Relaxed surfaces of AgHoSe2 (P212121)

Miller indices refer to the conventional cell with roughly a = 4.2 Å, b = 6.8 Å, c = 13.7 Å. A slab's termination, or an adsorbate's site, needn't be the most stable one. Unless it was free, the lattice is the bulk crystal's, which may come from another functional.

A (001) slab (4 Ag, 4 Ho and 8 Se atoms), relaxed in PBEsol:
16
Lattice="4.1919 0 0 0 6.5995 0 0 0 28.1694" pbc="T T F"
Se 3.033 3.012 7.444
Ho 0.946 2.156 8.995
Ag 2.905 4.731 9.252
Se 3.06 0.517 10.203
Se 0.875 3.903 11.081
Ag 2.044 1.87 12.258
Ho 2.97 5.325 12.4
Se 0.881 0.01 13.778
Se 2.977 3.29 14.391
Ho 0.874 4.574 15.77
Ag 4.14 1.43 15.912
Se 2.971 5.997 17.089
Se 0.964 2.783 17.966
Ag 0.809 5.168 18.918
Ho 3.042 1.144 19.174
Se 0.937 0.288 20.726

A (001) slab with CO added as an adsorbate (8 Ag, 1 C, 8 Ho, 1 O and 16 Se atoms), relaxed in PBEsol with the first 22 atoms held:
34
Lattice="4.1919 6.5995 0 -4.1919 6.5995 0 0 0 28.1694" pbc="T T F"
Se -1.159 3.012 6.194
Se -1.159 9.612 6.194
Ho 0.946 2.156 7.745
Ho 0.946 8.756 7.745
Ag -1.287 4.731 8.002
Ag 2.905 4.731 8.002
Se -1.132 7.116 8.953
Se 3.06 7.116 8.953
Se 0.875 3.903 9.831
Se 0.875 10.502 9.831
Ag -2.148 8.47 11.008
Ag 2.044 8.47 11.008
Ho -1.222 5.325 11.15
Ho 2.97 5.325 11.15
Se -3.311 6.609 12.528
Se 0.881 6.609 12.528
Se -1.215 3.29 13.141
Se -1.215 9.89 13.141
Ho 0.874 4.574 14.52
Ho 0.874 11.173 14.52
Ag -0.052 1.43 14.662
Ag -0.052 8.029 14.662
Se 2.966 6.001 15.814
Se -1.218 5.992 15.855
Se 0.976 2.792 16.725
Se 0.944 9.397 16.734
Ag 0.743 11.812 17.643
Ag 0.855 5.203 17.651
Ho -1.152 7.749 17.922
Ho 3.04 7.791 17.959
Se -3.247 6.883 19.5
Se 0.922 6.886 19.502
C -1.158 2.746 19.92
O -1.162 3.319 20.898

A (001) slab with CO added as an adsorbate (8 Ag, 1 C, 8 Ho, 1 O and 16 Se atoms), relaxed in PBEsol with the first 22 atoms held:
34
Lattice="4.1919 6.5995 0 -4.1919 6.5995 0 0 0 28.1694" pbc="T T F"
Se -1.159 3.012 6.194
Se -1.159 9.612 6.194
Ho 0.946 2.156 7.745
Ho 0.946 8.756 7.745
Ag -1.287 4.731 8.002
Ag 2.905 4.731 8.002
Se -1.132 7.116 8.953
Se 3.06 7.116 8.953
Se 0.875 3.903 9.831
Se 0.875 10.502 9.831
Ag -2.148 8.47 11.008
Ag 2.044 8.47 11.008
Ho -1.222 5.325 11.15
Ho 2.97 5.325 11.15
Se -3.311 6.609 12.528
Se 0.881 6.609 12.528
Se -1.215 3.29 13.141
Se -1.215 9.89 13.141
Ho 0.874 4.574 14.52
Ho 0.874 11.173 14.52
Ag -0.052 1.43 14.662
Ag -0.052 8.029 14.662
Se -1.216 5.983 15.838
Se 2.964 6.027 15.846
Se 0.978 2.775 16.724
Se 0.96 9.373 16.721
Ag 0.889 5.194 17.619
Ag 0.721 11.78 17.619
Ho -1.147 7.723 17.914
Ho 3.047 7.784 18.006
Se -3.226 6.825 19.485
Se 0.915 6.844 19.493
O -1.189 3.099 19.726
C -1.202 3.934 20.505

A (001) slab (8 Ag, 8 Ho and 16 Se atoms), relaxed in HSE06+D4 with the first 22 atoms held:
32
Lattice="4.1919 6.5995 0 -4.1919 6.5995 0 0 0 28.1694" pbc="T T F"
Se -1.159 3.012 6.194
Se -1.159 9.612 6.194
Ho 0.946 2.156 7.745
Ho 0.946 8.756 7.745
Ag -1.287 4.731 8.002
Ag 2.905 4.731 8.002
Se -1.132 7.116 8.953
Se 3.06 7.116 8.953
Se 0.875 3.903 9.831
Se 0.875 10.502 9.831
Ag -2.148 8.47 11.008
Ag 2.044 8.47 11.008
Ho -1.222 5.325 11.15
Ho 2.97 5.325 11.15
Se -3.311 6.609 12.528
Se 0.881 6.609 12.528
Se -1.215 3.29 13.141
Se -1.215 9.89 13.141
Ho 0.874 4.574 14.52
Ho 0.874 11.173 14.52
Ag -0.052 1.43 14.662
Ag -0.052 8.029 14.662
Se -1.222 5.987 15.884
Se 2.97 5.987 15.884
Se 0.981 2.761 16.751
Se 0.981 9.361 16.751
Ag 0.803 5.069 17.864
Ag 0.803 11.669 17.864
Ho -1.139 7.751 18.019
Ho 3.053 7.751 18.019
Se -3.243 6.884 19.608
Se 0.949 6.884 19.608

A (001) slab with CO added as an adsorbate (8 Ag, 1 C, 8 Ho, 1 O and 16 Se atoms), relaxed in HSE06+D4 with the first 22 atoms held:
34
Lattice="4.1919 6.5995 0 -4.1919 6.5995 0 0 0 28.1694" pbc="T T F"
Se -1.159 3.012 6.194
Se -1.159 9.612 6.194
Ho 0.946 2.156 7.745
Ho 0.946 8.756 7.745
Ag -1.287 4.731 8.002
Ag 2.905 4.731 8.002
Se -1.132 7.116 8.953
Se 3.06 7.116 8.953
Se 0.875 3.903 9.831
Se 0.875 10.502 9.831
Ag -2.148 8.47 11.008
Ag 2.044 8.47 11.008
Ho -1.222 5.325 11.15
Ho 2.97 5.325 11.15
Se -3.311 6.609 12.528
Se 0.881 6.609 12.528
Se -1.215 3.29 13.141
Se -1.215 9.89 13.141
Ho 0.874 4.574 14.52
Ho 0.874 11.173 14.52
Ag -0.052 1.43 14.662
Ag -0.052 8.029 14.662
Se -1.215 5.978 15.898
Se 2.966 5.999 15.877
Se 1.004 2.763 16.754
Se 0.968 9.367 16.761
Ag 0.859 5.1 17.83
Ag 0.713 11.703 17.829
Ho -1.138 7.746 18.014
Ho 3.055 7.805 18.06
Se -3.234 6.87 19.623
Se 0.938 6.874 19.628
C -1.183 2.996 19.974
O -1.206 3.631 20.903
